Relaxed structures: amorphous Sn72In23Ga5 oxide

A learned potential made each cell by melting and quenching, and DFT then relaxed it at 0 K.

A cell of the glass, with its volume free (Ga2In8O65Sn25), relaxed in r2SCAN+rVV10:
100
Lattice="10.8838 0 0 0 10.8838 0 0 0 10.8838" pbc="T T T"
O 5.133 6.195 0.199
Sn 8.678 8.605 0.193
O 8.224 1.456 0.317
O 4.518 9.422 0.253
O 7.11 9.859 0.256
O 1.863 4.743 0.371
O 2.482 0.436 0.582
O 7.591 6.976 0.56
Sn 2.46 9.41 0.572
In 6.734 2.86 0.753
Sn 9.087 5.459 0.854
O 2.402 7.466 0.858
Sn 9.993 2.215 1.002
O 5.326 1.388 1.535
O 9.888 9.364 1.543
Sn 3.293 1.881 1.582
O 8.75 3.62 1.701
O 0.913 2.745 1.839
Sn 5.849 10.224 1.794
Sn 6.177 6.43 1.916
O 6.096 4.343 1.999
O 10.66 5.801 1.988
O 3.421 3.716 2.437
Sn 1.436 4.626 2.355
In 0.551 7.721 2.377
O 1.742 9.453 2.483
O 6.036 8.303 2.69
O 10.146 1.137 2.84
O 8.055 6.097 2.78
O 7.432 10.673 3.124
O 1.939 6.34 3.188
Sn 9.368 10.251 3.346
O 2.467 1.253 3.413
O 4.731 10.471 3.44
O 4.921 6.111 3.531
Ga 0.739 2.042 3.729
Sn 5.094 3.956 3.683
O 10.054 8.425 3.839
Sn 2.803 10.189 4.095
O 0.8 3.927 4.22
O 5.764 2.247 4.517
O 3.464 8.323 4.565
Sn 8.38 5.676 4.665
Sn 5.394 7.869 4.677
In 3.045 6.019 4.8
In 6.271 0.307 4.86
O 6.599 4.639 4.946
O 3.686 4.011 5.092
O 10.219 6.426 5.304
O 1.251 9.761 5.297
O 7.3 7.223 5.408
O 9.49 10.362 5.433
O 0.706 1.636 5.519
O 9.091 4.012 5.496
O 3.476 0.265 5.829
Sn 10.62 8.513 5.772
O 7.914 1.437 5.92
O 6.127 9.377 5.858
In 3.109 2.303 6.071
Sn 0.063 4.669 6.131
Sn 6.842 3.101 6.196
O 4.514 6.667 6.22
O 1.869 5.544 6.467
Sn 9.934 1.208 6.604
O 5.17 2.391 7.127
O 1.206 8.092 7.212
Sn 7.378 8.299 7.154
In 2.236 10.1 7.253
O 9.359 8.314 7.365
O 10.637 3.047 7.473
Sn 3.07 6.806 7.617
O 7.358 4.311 7.737
O 0.31 0.074 7.762
O 10.13 5.492 7.934
O 2.631 2.913 8.051
O 3.726 8.66 8.19
O 8.709 1.728 8.418
O 6.781 9.852 8.36
O 3.486 0.345 8.646
O 6.74 7.16 8.613
Sn 9.147 3.87 8.681
O 4.205 5.553 8.812
In 0.008 7.278 8.777
Sn 4.374 2.245 8.987
Sn 6.197 5.371 9.247
O 1.878 6.432 9.168
Sn 4.909 9.933 9.197
Sn 7.73 0.396 9.557
Ga 0.102 10.68 9.565
O 5.781 0.872 9.72
In 1.379 3.128 9.731
O 9.262 9.94 9.654
O 5.728 3.502 9.886
O 1.158 9.246 9.918
O 7.948 4.738 10.19
O 0.191 1.392 10.4
O 10.33 3.833 10.37
O 3.275 2.712 10.608
Sn 3.19 6.016 10.627
O 9.943 7.113 10.591

A cell of the glass, with its volume free (Ga2In8O65Sn25), relaxed in r2SCAN+rVV10:
100
Lattice="10.8922 0 0 0 10.8922 0 0 0 10.8922" pbc="T T T"
O 5.39 1.923 0.067
O 1.234 10.656 0.098
O 0.16 3.532 0.309
O 9.981 1.238 0.376
O 7.615 6.775 0.405
O 3.415 7.569 0.431
O 0.912 6.254 0.569
Sn 5.472 7.051 0.567
Sn 1.093 1.765 0.657
Sn 2.764 9.454 0.68
Sn 9.856 6.74 0.968
O 2.972 2.577 1.196
O 7.519 10.427 1.189
In 9.026 3.017 1.304
Ga 2.616 5.898 1.295
O 4.464 5.457 1.575
Sn 5.914 0.792 1.694
O 4.291 10.319 1.675
O 9.215 5.125 2.03
O 8.818 7.915 2.342
O 1.471 9.231 2.314
O 7.31 2.279 2.433
O 5.707 7.703 2.496
O 1.444 1.43 2.631
O 1.853 4.476 2.62
O 2.906 6.954 3.046
O 4.813 1.919 3.073
O 10.11 2.852 3.125
O 0.026 6.631 3.118
Sn 8.139 9.699 3.064
O 9.614 0.129 3.182
Sn 2.988 2.885 3.196
O 6.615 5.24 3.331
Sn 0.02 4.639 3.486
Sn 4.734 6.12 3.5
In 4.699 9.292 3.52
O 6.364 10.564 3.497
Sn 0.77 10.781 3.579
Sn 8.167 6.455 3.693
Sn 6.155 3.247 3.838
Sn 1.339 7.857 3.858
O 4.369 4.232 4.164
O 2.936 10.211 4.329
In 9.142 1.779 4.634
O 7.775 8.282 4.561
O 9.352 5.201 4.664
O 0.186 9.25 4.678
O 4.718 7.598 4.942
O 2.652 2.163 5.046
O 0.286 0.912 5.333
O 7.475 3.072 5.277
O 1.048 4.275 5.266
O 8.497 0.088 5.739
Sn 3.58 0.506 5.842
O 5.441 1.143 5.756
O 1.656 7.336 5.791
O 7.31 6.079 5.898
O 9.849 2.932 6.309
Sn 0.952 2.478 6.525
Sn 8.567 4.499 6.465
Sn 3.532 7.642 6.552
Sn 7.698 7.878 6.619
In 10.387 10.245 6.581
Sn 1.087 5.588 6.809
O 9.578 8.39 6.8
Sn 6.907 0.384 6.896
O 3.185 5.606 6.864
O 3.677 9.632 6.908
O 6.422 9.321 7.006
O 2.34 1.109 7.285
O 9.986 5.738 7.26
O 7.863 1.881 7.904
O 1.158 3.896 8.012
O 7.362 4.372 8.149
O 0.759 9.449 8.084
O 10.829 1.14 8.197
O 4.585 7.403 8.201
O 5.699 0.582 8.529
O 7.939 7.47 8.625
In 10.367 7.746 8.629
In 4.088 5.398 8.724
O 1.2 6.516 8.662
In 5.009 9.438 8.696
O 4.619 3.329 8.849
Sn 1.704 0.093 8.937
O 8.505 10.388 8.96
Sn 6.36 2.45 9.187
Sn 9.227 1.279 9.393
Sn 7.698 5.726 9.552
O 3.289 9.981 9.691
O 2.15 1.908 9.799
Sn 0.795 4.882 9.87
O 5.716 5.617 10.025
O 9.682 5.587 10.045
O 8.045 2.78 10.32
O 2.82 4.738 10.344
Ga 3.668 2.86 10.423
O 5.894 8.753 10.456
In 7.947 9.065 10.46
O 9.92 8.329 10.622

A cell of the glass, with its volume free (Ga2In8O65Sn25), relaxed in r2SCAN+rVV10:
100
Lattice="10.8251 0 0 0 10.8251 0 0 0 10.8251" pbc="T T T"
O 4.358 0.287 0.051
O 6.889 9.085 0.087
O 3.62 8.668 0.358
O 1.524 2.604 0.464
O 2.444 5.061 0.702
In 6.884 3.435 0.933
O 7.103 1.232 0.969
O 9.625 2.3 1.101
Sn 2.503 10.158 1.078
Sn 8.11 10.237 1.118
Ga 10.174 4.171 1.156
O 4.834 2.732 1.285
In 5.392 8.036 1.259
O 8.423 4.745 1.44
O 10.663 6.059 1.511
Sn 8.784 6.756 1.474
Sn 1.71 6.811 1.568
O 0.747 0.367 1.759
Sn 5.328 0.811 1.771
In 2.917 3.314 1.91
O 9.218 8.628 2.021
O 6.86 6.901 2.211
O 1.424 8.764 2.215
O 3.701 7.02 2.383
O 6.375 9.764 2.441
O 3.776 10.578 2.6
O 9.02 0.144 2.8
O 0.241 3.703 2.777
Sn 10.077 1.887 3.082
O 6.423 3.919 3.074
Sn 10.66 9.687 3.051
O 1.402 6.292 3.548
O 2.671 1.836 3.639
O 9.026 6.123 3.585
O 3.176 4.309 3.736
O 5.708 1.23 3.837
Sn 7.048 5.697 3.802
O 0.354 0.615 4.149
O 8.771 2.826 4.159
Sn 10.663 5.214 4.186
Sn 3.349 6.236 4.185
In 6.77 9.296 4.422
Sn 3.882 0.487 4.584
Sn 6.883 2.712 4.691
O 5.241 6.215 4.759
O 10.61 8.999 4.971
Sn 2.345 3.088 5.17
O 7.399 7.371 5.213
O 0.37 3.617 5.325
O 4.926 9.691 5.278
O 7.178 4.623 5.519
O 2.479 10.189 5.571
O 8.144 9.902 5.733
O 2.758 7.244 5.795
O 4.094 2.189 5.931
O 10.716 6.29 5.897
Sn 0.487 10.676 5.962
In 9.247 7.878 6.306
O 2.983 4.602 6.395
O 7.031 1.886 6.503
O 9.748 1.066 6.558
O 1.481 1.717 6.572
Sn 6.221 6.157 6.595
Sn 3.694 8.886 6.729
Sn 10.565 2.798 7.211
Sn 1.524 6.181 7.242
O 5.24 7.69 7.443
Sn 8.116 0.096 7.451
Sn 4.155 3.363 7.632
O 8.971 3.988 7.622
O 5.737 4.522 7.701
O 7.824 6.576 7.793
O 0.74 10.001 7.781
O 0.812 4.359 7.92
O 3.808 10.493 8.045
O 2.473 7.993 8.113
O 8.95 9.084 8.104
Sn 7.245 2.998 8.268
O 10.645 6.878 8.334
In 2.078 0.734 8.449
O 6.459 10.132 8.372
O 5.44 2.141 8.748
O 8.288 1.433 8.911
O 2.843 5.494 8.866
O 0.313 1.945 9.009
O 2.892 2.678 8.953
Sn 9.167 5.51 9.036
In 6.975 8.146 9.068
Ga 5.158 0.329 9.174
In 10.779 8.785 9.351
Sn 3.375 7.246 9.732
Sn 1.643 4.049 9.81
O 7.526 4.196 9.854
O 10.504 4.481 10.197
O 5.317 6.993 10.15
O 1.499 10.536 10.212
O 8.678 7.033 10.306
O 1.43 7.504 10.508
O 9.662 10.312 10.62
Sn 0.026 1.135 10.805

A cell of the glass, with its volume free (GaIn9O67Sn26), relaxed in r2SCAN+rVV10:
103
Lattice="10.9087 0 0 0 10.9087 0 0 0 10.9087" pbc="T T T"
Sn 7.07 9.201 0.104
Sn 8.466 1.634 0.281
Sn 10.888 9.623 0.335
Sn 3.268 9.384 0.402
O 0.398 7.631 0.474
O 7.47 3.452 0.579
O 4.41 4.9 0.935
O 1.963 2.72 0.962
O 7.503 0.028 1.151
O 4.854 1.773 1.16
O 3.458 7.559 1.188
Sn 8.591 5.081 1.311
Sn 1.819 6.327 1.38
O 10.786 5.093 1.462
O 1.462 10.14 1.607
Sn 2.908 1.12 1.743
Sn 5.714 3.546 1.749
Sn 5.261 6.675 1.709
O 9.645 1.96 1.91
O 6.563 8.615 2.068
O 4.004 10.333 2.11
O 6.739 5.37 2.156
O 9.039 6.936 2.159
O 9.832 9.596 2.27
In 0.486 3.187 2.378
In 5.935 0.103 2.636
O 6.886 2.205 2.895
O 1.908 4.931 2.964
O 1.143 7.41 2.992
Sn 8.305 8.479 3.176
O 1.968 1.742 3.348
O 9.198 4.542 3.273
Sn 10.531 6.13 3.385
Sn 0.582 9.389 3.471
O 4.726 3.665 3.603
O 4.399 6.611 3.582
In 9.05 1.02 3.69
O 7.632 10.217 4.063
O 2.296 9.691 4.246
O 5.067 0.948 4.308
O 10.621 2.689 4.351
O 10.746 0.047 4.526
Sn 3.346 4.876 4.494
O 10.043 7.974 4.503
O 7.191 7.565 4.633
Sn 6.139 2.646 4.77
In 3.357 8.108 4.838
O 7.227 4.403 5.066
Sn 1.208 1.468 5.166
O 8.094 2.006 5.297
Sn 9.176 3.793 5.285
O 10.507 5.516 5.293
O 4.887 9.457 5.314
O 2.485 6.351 5.546
O 2.113 3.495 5.558
Sn 6.572 6.074 5.905
Sn 6.829 9.249 5.85
O 4.82 5.133 6.028
Sn 4.456 0.372 6.164
O 2.468 0.429 6.351
O 4.862 2.352 6.352
Sn 9.948 7.104 6.478
O 8.694 8.922 6.561
O 6.428 0.078 6.809
O 0.4 1.967 6.908
O 5.904 7.695 6.901
O 2.285 8.518 6.896
O 8.305 6.097 6.983
O 9.784 3.882 7.21
Sn 1.058 3.916 7.278
O 6.992 3.089 7.671
In 2.693 6.632 7.689
In 4.95 3.859 7.795
O 0.625 5.878 7.76
Ga 7.296 1.332 7.881
O 8.92 0.527 7.997
O 2.944 4.564 8.104
Sn 2.187 10.054 8.081
O 4.07 10.873 8.243
O 10.293 7.893 8.302
O 0.267 10.518 8.296
Sn 9.121 9.505 8.434
O 6.248 5.425 8.501
In 8.24 4.44 8.633
Sn 10.594 1.527 8.767
Sn 5.817 7.32 8.902
O 7.127 8.929 8.962
O 1.015 3.02 9.133
O 3.904 7.53 9.104
O 4.42 2.777 9.514
O 9.164 2.697 9.625
O 6.829 1.024 9.707
In 10.844 6.399 9.77
O 1.803 9.198 9.927
Sn 4.84 0.894 9.985
In 2.719 3.751 10.223
O 8.971 5.596 10.252
O 1.828 5.609 10.449
O 9.091 9.078 10.463
O 10.243 0.549 10.601
O 5.158 9.836 10.633
O 2.982 0.472 10.69
O 6.296 7.249 10.886

A cell of the glass, with its volume free (Ga2In8O67Sn26), relaxed in r2SCAN+rVV10:
103
Lattice="10.9917 0 0 0 10.9917 0 0 0 10.9917" pbc="T T T"
O 4.291 9.84 0.021
O 7.625 10.315 0.108
O 0.587 2.638 0.366
O 5.092 5.049 0.495
O 1.368 8.262 0.55
Ga 6.036 9.201 0.499
O 2.413 1.097 0.607
Sn 10.637 6.777 0.737
Sn 9.584 2.94 0.781
Sn 3.081 5.606 0.827
O 5.583 1.894 1.102
In 7.524 5.943 1.115
O 2.966 3.64 1.263
O 7.617 3.645 1.266
O 10.902 10.845 1.305
In 4.129 0.337 1.535
O 6.062 7.558 1.454
O 1.204 5.843 1.736
In 8.85 10.249 1.78
O 10.188 8.479 2.079
Sn 1.024 9.411 2.147
O 8.733 1.418 2.182
O 9.395 6.059 2.241
O 5.843 10.265 2.182
Sn 1.681 2.557 2.287
Sn 6.893 2.208 2.589
O 10.58 3.269 2.564
O 3.516 6.278 2.723
O 2.871 9.963 2.677
O 7.002 5.887 3.119
Sn 5.321 6.949 3.235
O 3.409 1.529 3.325
O 7.937 9.011 3.317
O 0.907 1.242 3.599
O 5.846 3.5 3.716
Sn 1.775 5.926 3.741
Sn 9.223 7.441 3.702
Sn 10.026 2.008 4.027
O 6.578 1.003 4.115
O 1.702 3.974 4.072
O 0.8 9.635 4.131
O 0.186 7.001 4.22
Sn 6.299 10.007 4.176
O 5.09 8.448 4.452
Sn 2.457 10.923 4.476
O 9.325 0.272 4.592
O 8.433 3.188 4.703
Sn 6.992 4.787 4.81
In 4.795 2.064 4.891
O 5.338 5.931 5.072
O 8.597 6.051 5.122
O 4.492 10.866 5.197
O 2.448 6.94 5.362
O 9.571 8.432 5.623
Sn 0.821 8.387 5.749
O 10.712 2.795 5.853
O 3.698 3.573 5.896
Sn 1.723 3.24 6.007
O 2.148 1.246 6.112
O 7.136 9.98 6.122
O 2.434 9.591 6.15
In 4.25 7.196 6.378
Sn 9.128 10.467 6.381
Ga 9.415 6.687 6.635
O 6.98 4.059 6.714
Sn 8.838 3.167 6.767
O 0.07 10.159 6.845
O 5.412 1.709 6.905
O 0.228 6.92 7.024
Sn 5.015 10.774 7.218
O 5.259 8.683 7.37
O 8.765 1.313 7.464
In 5.011 3.698 7.536
O 1.615 4.302 7.643
O 9.51 4.843 7.676
Sn 1.693 10.955 7.684
O 4.64 5.735 7.895
O 8.149 7.093 7.936
Sn 7.091 8.803 8.23
O 2.559 7.727 8.347
O 8.793 9.888 8.379
Sn 1.437 6.076 8.486
O 3.479 10.596 8.481
O 6.315 10.677 8.752
O 1.319 1.617 8.882
Sn 7.999 0.589 9.4
Sn 8.93 5.798 9.389
O 4.467 3.085 9.47
O 1.158 10.036 9.54
O 7.335 2.446 9.607
In 5.276 6.375 9.723
O 10.9 6.609 9.661
O 6.344 8.114 9.917
O 7.065 5.162 9.964
Sn 2.819 8.888 10.021
In 2.466 2.974 10.101
O 2.232 5.051 10.061
O 9.625 1.293 10.404
Sn 0.602 0.694 10.597
Sn 6.018 3.365 10.748
O 3.699 7.221 10.803
O 9.741 4.679 10.872
O 8.772 7.185 10.896
